Relaxed structures from a DFT study of a free-standing 0.84 nm thick (001) film of NiSi (Pnma); 12 atomic layers, both faces Si-terminated and cut 0.59 Å above the next Ni layer, with 5.9 O atoms/nm² adsorbed in an ordered layer on the top face

They can include metastable forms, forms that only their symmetry keeps from distorting, and reference structures, such as a clean host or a free molecule. Many lattices were held, and may come from another functional.

A film (6 Ni, 1 O and 6 Si atoms), relaxed in PBEsol:
13
Lattice="3.3378 0 0 0 5.1166 0 0 0 22.4" pbc="T T F"
Si 2.536 3.458 7.677
Ni 0.872 4.941 8.056
Ni 0.87 2.417 8.71
Si 2.539 0.858 9.197
Si 0.877 4.113 10.214
Ni 2.527 2.525 10.762
Ni 2.556 0.005 11.437
Si 0.86 1.544 12.039
Si 2.471 3.456 12.922
Ni 0.835 4.992 13.594
Ni 0.772 2.466 14.15
Si 2.443 1.176 14.894
O 2.05 4.769 15.255

A film (6 Ni, 1 O and 6 Si atoms), relaxed in PBEsol:
13
Lattice="3.3378 0 0 0 5.1166 0 0 0 22.4" pbc="T T F"
Si 2.456 3.573 7.785
Ni 0.787 5.061 8.165
Ni 0.787 2.53 8.817
Si 2.456 0.964 9.322
Si 0.788 4.228 10.326
Ni 2.457 2.651 10.865
Ni 2.457 0.085 11.532
Si 0.788 1.737 12.114
Si 2.457 3.53 13.196
Ni 0.789 0.006 13.457
Ni 0.79 2.291 14.359
Si 2.458 0.753 14.807
O 2.459 3.344 14.93

A film (6 Ni, 1 O and 6 Si atoms), relaxed in PBEsol:
13
Lattice="3.3378 0 0 0 5.1166 0 0 0 22.4" pbc="T T F"
Si 2.526 3.511 7.69
Ni 0.859 5.001 8.103
Ni 0.858 2.483 8.757
Si 2.528 0.918 9.242
Si 0.867 4.179 10.25
Ni 2.528 2.593 10.805
Ni 2.543 0.045 11.48
Si 0.861 1.61 12.024
Si 2.574 3.493 13.026
Ni 0.91 5.026 13.521
Ni 0.938 2.49 14.12
Si 2.369 0.915 14.937
O 0.456 0.618 15.727

A film (6 Ni, 1 O and 6 Si atoms), relaxed in PBEsol:
13
Lattice="3.3378 0 0 0 5.1166 0 0 0 22.4" pbc="T T F"
Si 2.558 3.52 7.755
Ni 0.889 5.008 8.169
Ni 0.887 2.494 8.823
Si 2.558 0.925 9.307
Si 0.886 4.19 10.322
Ni 2.551 2.601 10.86
Ni 2.554 0.066 11.553
Si 0.88 1.63 12.105
Si 2.497 3.503 13.054
Ni 0.813 5.063 13.62
Ni 0.812 2.509 14.211
Si 2.544 0.98 14.885
O 1.501 5.082 15.6

A film (6 Ni, 1 O and 6 Si atoms), relaxed in PBEsol:
13
Lattice="3.3378 0 0 0 5.1166 0 0 0 22.4" pbc="T T F"
Si 2.5 3.432 7.809
Ni 0.831 4.917 8.196
Ni 0.831 2.393 8.85
Si 2.5 0.83 9.34
Si 0.831 4.087 10.35
Ni 2.5 2.507 10.899
Ni 2.5 5.083 11.568
Si 0.831 1.55 12.17
Si 2.5 3.406 13.096
Ni 0.831 4.975 13.669
Ni 0.831 2.467 14.288
Si 2.5 0.679 14.823
O 2.5 2.101 15.603

A film (6 Ni, 1 O and 6 Si atoms), relaxed in r2SCAN:
13
Lattice="3.3378 0 0 0 5.1166 0 0 0 22.4" pbc="T T F"
Si 2.5 3.441 7.772
Ni 0.831 4.918 8.182
Ni 0.831 2.408 8.821
Si 2.5 0.839 9.319
Si 0.831 4.089 10.326
Ni 2.5 2.5 10.907
Ni 2.5 5.077 11.557
Si 0.831 1.553 12.19
Si 2.5 3.412 13.096
Ni 0.831 4.984 13.697
Ni 0.831 2.475 14.298
Si 2.5 0.658 14.869
O 2.5 2.071 15.629
